Relaxed structures: I-42m Cu2ZnGeS4(001) on Cmce Bi2TeO6(010)

1 cell of Cu2ZnGeS4(001) on 1 of Bi2TeO6(010), with [100] along [100]; the film is strained by +2.1% and +1.9% in the plane and −2.5% along its normal. The learned potential PET-MAD placed the film on the substrate, for up to three pairs of terminations. DFT then relaxed up to 6 Å on each side of the interface, with the rest of the substrate held and the rest of the film rigid, and the same atoms of each slab alone.

The interface (12 Bi, 10 Cu, 5 Ge, 36 O, 20 S, 6 Te and 5 Zn atoms), relaxed in r2SCAN+rVV10:
94
Lattice="5.362 0 0 0 5.3732 0 0 0 64" pbc="T T F"
O 1.271 0.973 6.649
O 3.954 1.718 6.647
Bi 2.907 0.309 7.698
Bi 0.225 2.377 7.706
O 5.21 0.562 8.971
O 2.529 2.119 8.974
O 4.227 3.772 10.29
O 1.545 4.286 10.289
Te 5.325 0.004 10.78
Te 2.643 2.679 10.781
O 3.744 1.099 11.247
O 1.063 1.587 11.244
O 2.681 3.08 12.618
O 0 4.98 12.618
Bi 0 2.739 13.632
Bi 2.681 5.321 13.632
O 1.341 1.343 14.938
O 4.021 1.343 14.938
O 1.341 4.03 14.899
O 4.021 4.03 14.899
Bi 0 0.052 16.205
Bi 2.681 2.635 16.205
O 2.681 0.393 17.22
O 0 2.293 17.22
O 1.341 4.03 18.6
O 4.021 4.03 18.6
Te 2.681 0 19.041
Te 0 2.687 19.041
O 1.341 1.343 19.483
O 4.021 1.343 19.483
O 0 3.08 20.863
O 2.681 4.98 20.863
Bi 2.681 2.739 21.877
Bi 0 5.321 21.877
O 1.341 4.03 23.145
O 4.021 4.03 23.145
O 1.341 1.343 23.183
O 4.021 1.343 23.183
Bi 2.681 0.052 24.451
Bi 0 2.635 24.451
O 0 0.393 25.465
O 2.681 2.293 25.465
O 4.288 3.793 26.824
O 1.626 4.278 26.867
Te 2.722 2.697 27.299
Te 0.028 5.353 27.293
O 3.824 1.085 27.793
O 1.161 1.575 27.8
O 2.878 3.296 29.11
O 0.167 4.748 29.096
Bi 2.358 5.26 29.994
Bi 5.017 3.196 30.76
O 3.988 4.89 31.346
O 1.468 3.95 31.391
Cu 2.803 4.455 33.014
S 1.373 0.501 33.867
S 4.306 3.057 33.862
Ge 0.192 4.46 35.135
Zn 2.85 1.73 35.185
S 4.244 0.347 36.502
S 1.478 3.165 36.492
Cu 0.182 1.76 37.729
Cu 2.858 4.441 37.754
S 1.566 0.457 39.01
S 4.153 3.056 39.01
Ge 2.855 1.76 40.328
Zn 0.175 4.447 40.327
S 4.154 0.465 41.648
S 1.559 3.058 41.647
Cu 0.179 1.758 42.906
Cu 2.86 4.442 42.905
S 1.472 0.369 44.167
S 4.247 3.143 44.167
Zn 2.856 1.76 45.484
Ge 0.174 4.447 45.485
S 4.24 0.371 46.803
S 1.473 3.152 46.805
Cu 0.178 1.756 48.062
Cu 2.86 4.444 48.063
S 1.566 0.457 49.324
S 4.153 3.056 49.324
Ge 2.855 1.76 50.642
Zn 0.175 4.447 50.641
S 4.154 0.465 51.962
S 1.559 3.058 51.96
Cu 0.182 1.755 53.24
Cu 2.86 4.441 53.21
S 1.489 0.363 54.478
S 4.236 3.152 54.479
Zn 2.858 1.76 55.849
Ge 0.177 4.447 55.81
S 4.402 0.486 57.161
S 1.317 3.035 57.161
Cu 2.85 4.457 57.393

The strained slab of I-42m Cu2ZnGeS4(001) alone (10 Cu, 5 Ge, 20 S and 5 Zn atoms), relaxed in r2SCAN+rVV10:
40
Lattice="5.362 0 0 0 5.3732 0 0 0 38.4" pbc="T T F"
Cu 2.861 4.436 7.268
S 1.319 0.478 7.512
S 4.402 3.022 7.511
Zn 2.861 1.75 8.837
Ge 0.18 4.436 8.871
S 4.24 0.357 10.202
S 1.483 3.143 10.202
Cu 0.183 1.747 11.455
Cu 2.864 4.434 11.462
S 1.569 0.447 12.721
S 4.157 3.046 12.721
Ge 2.858 1.75 14.039
Zn 0.178 4.437 14.037
S 4.157 0.455 15.358
S 1.562 3.048 15.357
Cu 0.182 1.748 16.616
Cu 2.863 4.433 16.615
S 1.476 0.36 17.878
S 4.25 3.134 17.878
Zn 2.859 1.751 19.194
Ge 0.177 4.437 19.196
S 4.243 0.362 20.514
S 1.476 3.142 20.515
Cu 0.182 1.746 21.772
Cu 2.863 4.434 21.773
S 1.569 0.447 23.035
S 4.157 3.046 23.035
Ge 2.858 1.75 24.352
Zn 0.178 4.437 24.351
S 4.157 0.455 25.672
S 1.562 3.048 25.671
Cu 0.185 1.745 26.95
Cu 2.863 4.432 26.92
S 1.492 0.353 28.188
S 4.239 3.142 28.189
Ge 0.18 4.437 29.52
Zn 2.862 1.75 29.56
S 4.405 0.476 30.871
S 1.32 3.025 30.871
Cu 2.854 4.448 31.103
